Relaxed surfaces of CuFe3Ti4 (Im-3m)

Miller indices refer to the conventional cell with roughly a = 5.9 Å. A slab's termination, or an adsorbate's site, needn't be the most stable one. Unless it was free, the lattice is the bulk crystal's, which may come from another functional.

A (110) slab (3 Cu, 9 Fe and 12 Ti atoms, net moment 2 μB), relaxed in r2SCAN with the first 8 atoms held:
24
Lattice="5.2219 0 0 -1.7406 4.9233 0 0 0 25.3592" pbc="T T F"
Ti 0.87 1.231 11.614
Fe 3.481 1.231 11.614
Fe 0 3.692 11.614
Ti 2.611 3.692 11.614
Cu 0 0 13.746
Ti 2.611 0 13.746
Ti -0.87 2.462 13.746
Fe 1.741 2.462 13.746
Ti 0.852 1.205 7.299
Ti 2.629 3.718 7.299
Fe 3.482 1.23 7.444
Fe -0.001 3.693 7.444
Fe 0 0 9.441
Cu 1.741 2.462 9.442
Ti 2.611 0 9.509
Ti -0.87 2.462 9.509
Ti 0.869 1.229 15.862
Fe 3.464 1.243 15.906
Fe 0.017 3.68 15.906
Ti 2.612 3.694 15.862
Fe 0 0 17.893
Cu 1.741 2.462 17.899
Ti 2.611 0 17.952
Ti -0.87 2.462 17.952

A (211) slab (5 Cu, 15 Fe and 20 Ti atoms, net moment 4.6 μB), relaxed in r2SCAN with the first 16 atoms held:
40
Lattice="5.2219 0 0 0 8.5274 0 0 0 25.7774" pbc="T T F"
Fe 0 0 11.042
Ti 2.611 0 11.042
Cu 0 4.264 11.042
Ti 2.611 4.264 11.042
Ti 0.87 2.132 12.273
Fe 3.481 2.132 12.273
Ti 0.87 6.396 12.273
Fe 3.481 6.396 12.273
Cu 1.741 0 13.504
Ti 4.352 0 13.504
Fe 1.741 4.264 13.504
Ti 4.352 4.264 13.504
Fe 0 2.132 14.735
Ti 2.611 2.132 14.735
Fe 0 6.396 14.735
Ti 2.611 6.396 14.735
Ti 2.495 2.284 7.45
Ti 2.495 6.243 7.45
Fe 5.135 2.073 7.552
Fe 5.135 6.454 7.552
Cu 3.485 0 8.472
Ti 0.778 4.264 8.537
Fe 3.387 4.264 8.616
Ti 0.865 0 8.658
Fe 1.75 2.143 9.771
Ti 4.334 2.115 9.82
Fe 1.75 6.384 9.771
Ti 4.334 6.412 9.82
Ti 0.883 4.264 15.942
Ti 0.871 0 15.956
Fe 3.454 0 16.024
Cu 3.478 4.264 15.998
Ti 4.369 2.115 17.194
Fe 1.774 2.161 17.211
Fe 1.774 6.366 17.211
Ti 4.369 6.412 17.194
Fe 0.052 4.264 18.186
Cu 0.08 0 18.306
Ti 2.62 0 18.335
Ti 2.604 4.264 18.475

A (321) slab (7 Cu, 21 Fe and 28 Ti atoms, net moment 5.8 μB), relaxed in r2SCAN with the first 24 atoms held:
56
Lattice="5.2219 0 0 -1.7406 13.0257 0 0 0 25.1749" pbc="T T F"
Ti 0.87 3.256 10.573
Fe 3.481 3.256 10.573
Fe 0 9.769 10.573
Ti 2.611 9.769 10.573
Fe 1.741 0.93 11.379
Ti 4.352 0.93 11.379
Ti 0.87 7.443 11.379
Cu 3.481 7.443 11.379
Fe 1.741 5.117 12.185
Ti 4.352 5.117 12.185
Ti 0.87 11.63 12.185
Fe 3.481 11.63 12.185
Cu 0 2.791 12.99
Ti 2.611 2.791 12.99
Ti -0.87 9.304 12.99
Fe 1.741 9.304 12.99
Ti 0.87 0.465 13.796
Fe 3.481 0.465 13.796
Fe 0 6.978 13.796
Ti 2.611 6.978 13.796
Ti 0.87 4.652 14.602
Fe 3.481 4.652 14.602
Cu 0 11.165 14.602
Ti 2.611 11.165 14.602
Ti 2.656 12.675 7.334
Ti 0.787 6.213 7.465
Fe 3.458 5.958 7.595
Fe 0.003 12.434 7.633
Ti 0.886 10.128 8.115
Ti 4.39 3.665 8.188
Cu 1.754 3.833 8.217
Fe 3.447 10.383 8.191
Ti -0.916 7.967 8.919
Fe -0.027 1.353 8.998
Ti 2.588 1.43 8.993
Fe 1.702 7.921 9.017
Fe 0.018 5.588 9.711
Cu 1.732 12.077 9.715
Ti 2.625 5.579 9.787
Ti -0.873 12.094 9.828
Ti 4.364 2.311 15.385
Ti 0.851 8.841 15.361
Fe 1.758 2.309 15.452
Fe 3.474 8.848 15.453
Fe 0.036 0.005 16.157
Ti 2.674 0.009 16.217
Ti -0.852 6.468 16.17
Cu 1.706 6.54 16.233
Fe 0.031 4.099 16.949
Ti 2.61 4.182 16.967
Fe 1.81 10.659 16.953
Ti -0.87 10.81 17.095
Fe 0.017 8.494 17.578
Ti 0.891 1.793 17.697
Cu 3.564 1.929 17.705
Ti 2.729 8.447 17.732

A (310) slab (6 Cu, 18 Fe and 24 Ti atoms, net moment 5.4 μB), relaxed in r2SCAN with the first 16 atoms held:
48
Lattice="6.0297 0 0 -3.0149 9.5339 0 0 0 25.1873" pbc="T T F"
Fe 0 1.907 11.164
Cu 3.015 1.907 11.164
Ti -1.507 6.674 11.164
Ti 1.507 6.674 11.164
Ti 1.507 0 12.117
Ti 4.522 0 12.117
Fe 0 4.767 12.117
Fe 3.015 4.767 12.117
Ti 1.507 2.86 13.07
Ti 4.522 2.86 13.07
Fe 0 7.627 13.07
Cu 3.015 7.627 13.07
Fe 0 0.953 14.024
Fe 3.015 0.953 14.024
Ti -1.507 5.72 14.024
Ti 1.507 5.72 14.024
Cu 0 0.214 7.315
Fe 3.015 0.292 7.432
Ti 1.562 4.638 7.429
Ti 4.468 4.638 7.429
Fe 0 2.898 8.303
Fe 3.015 2.887 8.343
Ti -1.518 7.712 8.327
Ti 1.518 7.712 8.327
Fe 3.015 5.721 9.193
Cu 0 5.765 9.214
Ti 1.481 0.962 9.261
Ti 4.549 0.962 9.261
Fe 0 8.554 10.172
Fe 3.015 8.552 10.179
Ti 1.495 3.845 10.26
Ti 4.535 3.845 10.26
Cu 0 3.833 14.993
Fe 3.015 3.842 15.001
Ti -1.485 8.596 14.969
Ti 1.485 8.596 14.969
Ti 1.508 1.879 15.883
Ti 4.522 1.879 15.883
Fe 0 6.633 15.964
Fe 3.015 6.649 15.954
Ti 1.544 4.73 16.932
Ti 4.486 4.73 16.932
Fe 3.015 9.49 16.856
Cu 3.015 0.042 16.977
Fe 0 2.673 17.717
Fe 3.015 2.659 17.738
Ti -1.554 7.555 17.663
Ti 1.554 7.555 17.663
